Relaxed structures: amorphous Ta50Ti35Nb15 oxide

A learned potential made each cell by melting and quenching, and DFT then relaxed it at 0 K.

A cell of the glass, with its volume free (Nb5O70Ta15Ti10), relaxed in r2SCAN+rVV10:
100
Lattice="10.9789 0 0 0 10.9789 0 0 0 10.9789" pbc="T T T"
O 7.27 2.479 0.075
O 7.308 7.657 0.232
Ti 9.213 6.685 0.425
O 2.059 4.907 0.515
O 2.963 8.423 0.656
Ta 0.323 3.784 0.802
O 7.751 5.259 0.805
O 10.574 5.688 0.891
O 5.398 9.302 1.009
O 8.203 10.232 0.952
O 4.814 6.293 1.072
Ti 9.912 9.768 1.072
O 1.407 2.519 1.597
Ta 7.76 3.342 1.676
O 9.665 3.455 1.706
Nb 3.339 5.362 1.721
Nb 6.994 9.008 1.846
Ti 3.071 1.626 1.907
O 9.08 8.032 1.944
O 2.132 0.021 2.02
O 4.499 0.468 2.035
Ta 3.654 9.722 1.991
O 3.856 3.667 2.29
O 6.327 3.913 2.736
O 10.704 10.025 2.677
O 7.983 1.814 2.818
O 2.406 6.388 2.993
O 6.954 7.567 3.237
O 2.264 8.845 3.291
O 7.088 10.249 3.28
O 4.667 8.911 3.408
O 0.929 4.242 3.568
O 4.729 6.05 3.626
O 10.758 7.03 3.802
Ti 9.005 7.453 3.797
O 5.576 1.736 3.976
O 3.116 2.116 3.978
Ta 4.841 3.485 4.112
Nb 1.081 10.295 4.068
O 0.736 1.183 4.206
Ta 3.591 7.548 4.219
Ta 7.36 0.842 4.318
Ti 1.008 5.914 4.383
O 8.296 5.855 4.388
Ta 6.462 6.303 4.719
Ta 1.335 2.844 4.849
O 2.912 10.67 4.907
O 3.16 4.407 5.143
O 8.962 0.196 5.157
O 6.056 4.546 5.182
O 8.77 8.573 5.161
Ti 4.215 0.805 5.468
O 2.185 7.204 5.473
O 7.711 2.389 5.61
O 10.482 2.986 5.609
O 0.207 9.695 5.555
O 5.971 0.009 5.672
O 4.877 7.483 5.673
O 4.667 2.628 6.006
O 0.62 5.406 6.044
Ti 9.355 9.877 6.348
O 6.978 6.837 6.548
O 2.025 2.594 6.6
Ta 8.997 3.094 6.709
Ta 3.509 3.868 7.046
O 9.095 5.005 6.963
Ti 1.654 6.433 7.235
O 4.09 0.428 7.309
O 4.728 5.317 7.361
O 7.892 10.556 7.428
Ti 6.147 10.699 7.559
Ta 5.2 7.143 7.688
O 9.198 8.238 7.717
Ta 8.486 6.504 7.889
O 3.202 7.601 7.935
O 5.671 8.999 7.902
O 2.241 4.932 8.037
O 9.683 1.926 8.05
O 10.503 10.398 8.143
O 7.434 3.334 8.197
O 0.375 7.114 8.242
O 4.298 2.865 8.611
O 6.748 6.417 8.83
O 1.751 1.052 8.917
Ti 10.745 8.701 8.965
O 5.88 0.947 9.088
Nb 3.62 1.082 9.209
Nb 10.882 1.074 9.249
Ta 6.26 2.81 9.442
O 1.497 9.093 9.423
O 9.12 6.154 9.604
O 4.739 7.221 9.735
Ta 3.253 8.564 9.766
O 3.974 10.245 9.782
O 0.002 2.886 10.189
O 5.621 4.408 10.271
O 10.115 8.389 10.675
O 10.533 0.13 10.793
Ta 6.197 6.177 10.76
O 3.564 1.738 10.946

A cell of the glass, with its volume free (Nb4O72Ta16Ti11), relaxed in r2SCAN+rVV10:
103
Lattice="11.1495 0 0 0 11.1495 0 0 0 11.1495" pbc="T T T"
O 7.785 7.946 0.024
Ti 4.353 9.667 0.089
O 0.686 10.783 0.084
O 8.441 1.232 0.195
O 6.075 10.384 0.193
O 10.998 2.613 0.368
O 0.864 5.881 0.416
O 2.307 4.099 0.85
Ta 2.692 6.14 0.833
O 6.486 5.67 0.856
Ti 0.351 4.233 1.204
O 5.026 8.039 1.247
O 10.449 8.394 1.386
Nb 5.936 3.933 1.497
O 3.923 10.684 1.518
O 2.482 1.676 1.841
O 4.227 4.966 1.793
O 9.978 4.937 1.941
O 10.152 0.1 2.007
O 4.878 2.673 2.527
Ta 3.068 3.391 2.542
O 2.383 6.842 2.508
O 7.449 3.856 2.621
Ti 10.948 9.586 2.674
Ta 2.978 0.22 2.958
O 1.095 3.959 2.977
Ti 5.182 8.265 3.135
O 1.322 10.512 3.051
O 9.928 2.509 3.176
O 3.478 9.055 3.314
O 7.613 0.812 3.528
Ta 9.096 4.256 3.469
O 6.179 9.68 3.469
O 6.595 7.141 3.663
Ta 9.44 0.814 3.76
O 0.47 8.246 4.141
O 9.812 9.993 4.091
O 3.228 4.481 4.167
O 8.825 5.965 4.248
O 4.38 0.135 4.274
O 2.702 1.922 4.275
Ti 2.481 7.829 4.252
O 4.24 7.028 4.528
Nb 6.194 0.118 4.653
Ti 1.304 4.587 4.843
O 10.551 4.295 5.088
O 8.153 3.566 5.193
Ta 7.364 6.654 5.253
O 5.947 5.198 5.394
O 1.993 6.207 5.378
O 6.131 1.842 5.543
O 9.882 1.083 5.578
Ti 3.98 5.502 5.575
O 8.813 8.082 5.625
Ta 10.599 8.816 5.693
O 2.699 9.042 5.699
O 0.592 10.374 6.001
Ti 3.011 2.167 6.061
O 6.897 10.406 6.106
O 4.34 3.521 6.239
O 1.789 3.622 6.217
Ta 6.418 3.489 6.367
O 6.565 7.806 6.606
Nb 9.524 3.846 6.72
O 3.747 0.472 6.777
O 1.484 1.182 6.883
O 7.924 5.359 6.966
O 0.149 7.726 7.032
Ta 2.37 10.353 6.972
O 9.571 10.101 7.064
Ta 10.811 0.657 7.329
O 4.071 6.31 7.338
Nb 7.826 9.089 7.275
O 10.634 2.61 7.466
O 7.984 2.798 7.461
O 10.231 5.296 7.867
O 5.83 3.698 8.222
O 8.815 7.736 8.29
O 2.745 8.879 8.329
O 0.974 10.575 8.454
Ti 0.031 6.818 8.657
Ta 8.354 5.888 8.84
O 1.764 6.401 8.925
Ta 3.538 7.165 8.875
O 7.207 9.759 8.865
O 10.217 0.885 9.23
O 6.852 1.139 9.204
Ti 6.997 2.959 9.336
O 6.575 6.307 9.284
O 8.352 4.178 9.675
O 4.94 8.343 9.78
O 0.093 8.392 9.772
O 9.798 6.438 10.102
Ta 1.619 9.674 10.068
O 3.287 10.628 10.142
Ta 7.489 10.965 10.349
O 4.028 6.114 10.478
O 9.233 10.061 10.695
Ti 9.66 8.239 10.928
O 6.11 3.091 11.044
Ta 6.125 7.153 10.956
Ta 10.307 0.91 11.141
O 2.571 8.249 11.067

A cell of the glass, with its volume free (Nb5O72Ta15Ti11), relaxed in r2SCAN+rVV10:
103
Lattice="11.2649 0 0 0 11.2649 0 0 0 11.2649" pbc="T T T"
O 1.039 0.931 0.105
Ta 7.305 5.278 0.3
O 5.821 1.165 0.404
O 1.606 4.075 0.671
O 5 9.681 0.738
Ta 4.203 0.256 0.766
O 5.843 6.784 0.78
O 8.991 5.605 0.93
O 10.134 10.767 1.202
O 3.414 1.976 1.272
Ta 10.678 6.63 1.331
Nb 0.059 0.925 1.625
O 10.126 2.296 1.637
O 9.624 8.145 1.614
O 4.142 4.681 1.731
Ta 2.705 3.489 2.136
O 6.713 4.783 2.135
O 10.963 4.965 2.307
O 0.914 7.357 2.279
O 3.304 10.845 2.339
Nb 9.102 9.811 2.498
Ta 5.113 6.083 2.561
O 1.043 2.471 2.802
O 3.66 7.223 2.813
O 8.239 0.24 2.9
O 7.426 9.045 2.87
O 0.81 11.091 3.15
Nb 10.704 3.458 3.32
O 8.677 3.454 3.352
O 2.049 5.07 3.441
O 6.099 1.953 3.54
O 6.666 6.704 3.646
Ti 7.888 1.779 3.748
Ti 7.815 5.185 3.696
Ta 1.947 6.853 3.814
O 3.439 2.764 3.858
O 9.348 5.968 4.096
O 10.069 9.685 4.093
Nb 2.557 10.721 4.078
O 10.163 1.502 4.237
O 4.724 5.207 4.331
Ti 7.034 8.502 4.556
O 5.212 8.656 4.615
O 2.573 8.917 4.566
Ti 4.711 1.971 4.716
O 4.05 0.268 4.847
O 0.305 7.085 4.842
Ta 10.841 11.238 5.006
O 11.062 3.859 5.104
O 7.091 4.515 5.26
O 1.358 0.094 5.551
O 7.797 2.009 5.575
O 7.502 9.909 5.643
O 2.855 6.724 5.737
O 8.282 7.545 5.654
Ta 10.062 6.653 5.885
Ti 4.072 8.275 5.876
Nb 5.183 5.002 6.083
O 5.014 3.076 6.233
O 9.865 11.013 6.572
O 5.345 6.909 6.691
Ta 8.033 3.448 6.769
O 9.352 4.961 6.796
O 4.271 9.689 6.932
O 0.455 5.734 7.04
O 10.163 8.158 7.034
Ti 8.581 9.256 6.979
O 1.73 3.202 7.054
Ta 0.025 3.781 7.136
O 9.803 2.443 7.21
O 3.749 4.886 7.431
O 3.795 1.231 7.532
Ti 2.215 6.137 7.505
O 6.695 4.85 7.583
Ti 3.674 2.939 8.071
O 7.401 8.202 8.055
O 7.524 2.323 8.185
O 2.116 7.78 8.216
Ta 6.549 6.631 8.42
O 8.33 10.48 8.386
O 2.103 10.696 8.354
Ta 4.038 10.825 8.448
Ta 9.203 0.837 8.472
O 5.696 0.349 9.12
O 10.89 0.469 9.13
O 11.173 3.824 9.073
O 5.127 2.945 9.167
O 2.015 5.638 9.371
O 2.53 2.859 9.528
O 4.528 9.191 9.465
O 5.106 6.763 9.555
Ti 1.185 10.99 9.843
O 7.655 6.143 9.886
Ta 6.511 1.861 9.99
Ti 1.513 7.589 10
O 8.362 1.196 10.136
Ti 1.399 4.071 10.12
O 0.865 9.271 10.301
O 3.259 0.012 10.438
O 7.096 3.589 10.895
O 0.108 6.656 10.876
Ta 4.665 8.14 10.962
O 2.897 7.654 11.208

A cell of the glass, with its volume free (Nb5O72Ta15Ti11), relaxed in r2SCAN+rVV10:
103
Lattice="11.0163 0 0 0 11.0163 0 0 0 11.0163" pbc="T T T"
O 8.629 3.172 0.068
O 0.805 0.081 0.412
O 6.071 4.892 0.493
O 6.253 1.852 0.561
O 2.166 2.499 0.59
O 6.258 9.851 0.656
O 10.727 8.18 0.835
Ta 10.291 10.022 0.828
O 10.687 4.757 0.937
O 1.458 6.39 0.868
Ta 1.827 4.288 1.065
O 5.458 7.105 1.28
O 3.516 4.909 1.449
Ta 7.174 8.397 1.462
Ti 9.478 3.46 1.769
Ta 10.459 6.584 1.799
O 8.642 6.896 1.76
O 8.685 9.513 1.843
O 10.452 2.02 2.12
Ta 6.452 1.945 2.404
Ta 5.238 5.378 2.378
O 7.899 3.195 2.503
O 5.419 3.564 2.743
O 0.013 10.359 2.713
O 1.231 4.214 2.889
O 7.679 0.638 3.033
O 6.613 8.722 3.231
O 2.133 1.273 3.334
O 9.722 4.947 3.287
Ti 0.396 1.105 3.438
O 5.05 1.07 3.442
O 6.86 5.761 3.421
O 0.091 7.351 3.399
Ti 7.653 10.082 3.942
O 4.226 5.852 3.958
Nb 0.498 9.051 4.337
O 2.204 9.191 4.317
Ti 3.626 1.546 4.396
Ti 0.274 4.385 4.453
Ta 8.277 5.519 4.642
O 3.647 3.34 4.658
O 9.279 9.625 4.714
O 11.002 2.621 4.779
O 7.684 3.685 4.978
O 0.342 0.113 5.113
O 1.742 5.354 5.219
O 8.287 7.324 5.205
O 6.725 10.508 5.4
Nb 3.492 5.011 5.479
O 10.112 5.393 5.646
O 8.774 1.497 5.996
O 0.136 8.407 6.141
O 3.75 1.211 6.171
Ti 9.184 8.573 6.29
Nb 10.538 1.14 6.517
Ta 7.69 2.983 6.725
O 7.781 5.319 6.744
O 4.437 6.228 6.749
O 5.736 3.748 6.931
O 5.071 9.245 6.862
O 6.398 1.49 6.962
O 0.894 2.129 7.225
Ti 6.344 10.552 7.185
O 3.266 3.748 7.27
O 9.515 3.574 7.381
O 8.062 9.635 7.39
O 10.451 10.311 7.434
O 0.868 4.859 7.504
Ti 6.131 5.581 7.493
Ta 10.156 5.669 7.649
Ta 4.584 2.119 7.676
O 9.345 7.345 7.677
O 2.523 8.414 7.653
Ti 4.336 8.055 7.877
O 4.861 0.344 8.44
Ta 1.716 3.47 8.423
O 6.044 7.204 8.371
Ta 0.907 9.115 8.385
O 9.567 1.28 8.453
O 7.603 2.909 8.826
O 0.562 6.946 8.759
O 2.894 1.978 8.95
O 1.584 10.785 8.886
Nb 8.978 10.581 9.011
O 6.413 5.058 9.236
O 7.054 10.73 9.19
O 5.087 2.892 9.436
Nb 9.527 3.115 9.428
O 9.626 5.022 9.362
O 4.786 8.897 9.587
O 0.329 2.656 9.701
O 10.294 9.354 9.736
O 3.835 6.587 9.753
O 1.915 4.676 10.002
Ta 1.957 6.793 10.107
O 1.799 8.628 10.152
Ti 5.352 10.46 10.182
Ta 5.796 6.575 10.343
Ta 2.19 0.887 10.447
Ti 6.488 3.335 10.351
O 7.315 7.593 10.621
O 9.073 0.143 10.853
O 3.754 0.137 10.981

A cell of the glass, with its volume free (Nb4O72Ta16Ti11), relaxed in r2SCAN+rVV10:
103
Lattice="11.0341 0 0 0 11.0341 0 0 0 11.0341" pbc="T T T"
O 8.726 4.159 0.111
O 1.845 8.287 0.085
O 7.257 8.341 0.198
O 5.898 3.239 0.41
O 2.348 5.75 0.617
O 5.658 0.641 0.783
O 10.497 0.936 0.779
Ti 7.009 4.918 0.784
O 9.621 8.963 0.878
O 3.172 3.06 0.957
O 10.686 5.825 1.047
O 3.385 10.377 1.031
O 8.166 1.787 1.344
O 5.296 5.552 1.281
O 7.819 6.29 1.803
Ta 2.428 8.937 1.825
Nb 6.353 1.905 1.881
Nb 8.165 8.121 1.99
O 4.042 7.964 2.06
Ti 10.187 10.846 2.097
Ta 1.165 5.668 2.151
O 0.771 10.014 2.342
O 7.141 3.893 2.588
Ti 4.432 6.287 2.584
O 1.513 7.397 2.71
Ta 3.042 3.048 2.825
O 8.525 10.132 2.777
O 2.234 1.327 2.998
O 4.84 2.701 3.002
O 1.035 3.849 3.006
O 3.096 5.082 2.986
O 6.672 8.571 3.109
O 6.186 0.566 3.426
O 9.357 7.627 3.49
O 10.543 0.865 3.597
O 2.755 9.653 3.756
O 11.023 5.731 3.962
Ti 7.023 4.815 4.143
O 5.543 6.13 4.073
Ta 7.1 10.207 4.12
Nb 1.576 10.985 4.081
O 2.513 3.189 4.868
Ta 0.847 4.324 5.035
O 8.745 4.779 4.952
O 8.353 0.177 5.115
Ta 9.639 6.736 5.108
O 6.355 3.667 5.291
O 0.121 10.407 5.304
O 10.581 2.866 5.398
O 7.524 6.72 5.381
Ti 9.92 0.936 5.474
O 3.897 7.835 5.48
O 2.121 5.647 5.65
O 2.445 0.656 5.705
O 6.327 9.251 5.733
Ta 5.742 7.305 5.815
O 0.434 7.671 5.761
O 10.57 5.352 6.345
O 9.228 8.29 6.279
Ta 2.309 7.343 6.406
Ti 2.715 2.302 6.498
O 4.999 5.615 6.595
O 8.837 2.073 6.84
Ta 9.22 3.928 6.751
O 4.432 2.599 6.892
Nb 10.72 9.219 6.928
O 1.342 3.55 7.061
O 1.723 9.257 7.097
Ta 5.691 4.037 7.153
O 10.003 11.007 7.227
O 4.427 10.469 7.339
O 7.563 4.424 7.511
O 7.106 0.171 7.748
O 5.681 7.717 7.727
Ti 6.061 9.79 7.732
Ti 2.704 10.667 7.847
O 1.912 1.385 8.096
O 2.639 6.97 8.15
Ti 8.671 0.844 8.437
O 10.143 4.098 8.487
O 7.591 8.643 8.751
O 10.532 8.859 8.768
Ta 0.836 2.917 8.864
O 5.118 4.154 8.984
O 10.508 1.591 9.235
O 2.492 3.548 9.537
O 2.879 10.27 9.518
O 8.075 2.148 9.574
O 0.826 5.932 9.595
O 5.461 9.615 9.673
O 4.328 1.447 9.76
Ta 6.071 7.582 9.752
O 9.245 6.849 9.906
O 8.852 10.705 9.867
Ta 9.032 8.837 10.017
O 6.777 5.914 10.225
Ti 2.413 6.873 10.162
O 4.308 7.193 10.188
Ta 4.203 3.161 10.343
Ta 10.249 5.352 10.277
Ti 4.372 10.778 10.606
O 0.07 3.446 10.702
Ta 9.428 2.294 10.902

A cell of the glass, with its volume free (Nb5O70Ta15Ti10), relaxed in r2SCAN+rVV10:
100
Lattice="10.8858 0 0 0 10.8858 0 0 0 10.8858" pbc="T T T"
O 0.817 4.649 0.027
O 5.421 2.329 0.155
Ta 7.373 9.843 0.428
O 9.149 10.782 0.489
O 7.948 2.461 0.705
Ti 1.773 8.715 0.732
Nb 10.661 6.2 0.781
Ta 9.668 1.8 0.929
O 2.832 2.01 1.018
O 10.686 8.174 1.026
O 5.626 9.055 1.204
Ti 1.843 3.694 1.37
O 4.552 6.505 1.504
O 6.637 0.322 1.558
O 0.574 2.301 1.594
O 0.808 10.386 1.563
Ta 6.353 2.379 1.778
O 8.294 8.718 1.815
O 3.348 10.434 1.793
O 5.886 4.152 2.018
Ti 10.023 9.672 1.999
Ti 2.012 0.799 2.135
O 9.247 6.182 2.345
O 0.565 5.084 2.385
O 2.053 8.063 2.447
O 9.233 3.33 2.576
Ta 5.041 10.355 2.65
O 9.585 0.773 2.699
O 4.988 1.405 2.982
O 2.732 3.838 3.043
Ta 5.25 5.635 3.107
O 6.769 6.646 3.377
Nb 8.442 7.69 3.541
Ta 9.981 4.746 3.631
O 9.939 8.933 3.624
O 7.203 2.252 3.747
O 6.633 9.559 3.722
O 2.084 1.282 3.836
Ti 2.929 8.05 3.994
O 3.896 6.533 4.058
O 4.124 9.446 4.076
O 0.221 3.129 4.162
Ta 9.234 1.876 4.25
O 5.336 4.234 4.471
Ta 2.069 3.075 4.686
O 9.654 6.409 4.71
Nb 5.752 2.505 5.097
O 9.004 3.71 5.104
O 8.226 0.407 5.163
O 10.561 0.858 5.22
O 1.766 4.895 5.432
O 1.861 7.783 5.412
O 7.997 8.148 5.356
O 5.571 0.559 5.614
O 3.746 2.498 5.633
Ta 6.686 9.963 5.582
O 10.224 9.068 6.371
O 6.786 2.976 6.492
O 1.412 2.4 6.602
Ta 2.032 6.31 6.632
Ta 9.433 7.293 6.643
Ta 9.686 10.83 6.64
O 3.988 6.081 6.677
O 5.741 8.766 6.793
O 8.41 5.63 6.853
O 0.186 6.638 7.199
O 7.858 10.104 7.21
Ti 3.064 1.745 7.317
O 9.192 1.899 7.328
Nb 8.496 3.808 7.29
O 3.094 10.854 7.529
Ti 4.688 7.279 7.769
O 10.327 3.972 7.91
O 2.869 8.033 7.923
O 0.051 0.325 8.012
Ta 0.173 2.243 8.292
O 4.386 2.497 8.342
O 2.042 5.179 8.287
O 6.38 6.778 8.309
O 8.595 7.836 8.287
Ti 6.977 8.877 8.469
O 7.714 4.201 8.939
O 1.995 2.133 9.039
Nb 3.113 9.631 9.073
O 5.059 8.769 9.182
Ti 7.624 5.975 9.506
O 4.115 6.373 9.559
O 7.099 10.421 9.568
Ti 2.438 5.531 9.937
O 1.51 9.709 9.932
O 3.891 0.302 10.03
O 10.292 2.129 10.073
Ta 3.799 2.162 10.13
O 7.141 8.083 10.377
O 9.342 6.015 10.451
O 3.205 4.085 10.845
O 6.425 5.802 10.767
O 1.452 6.946 10.78
Ta 5.209 7.402 10.853
O 3.429 8.476 10.874
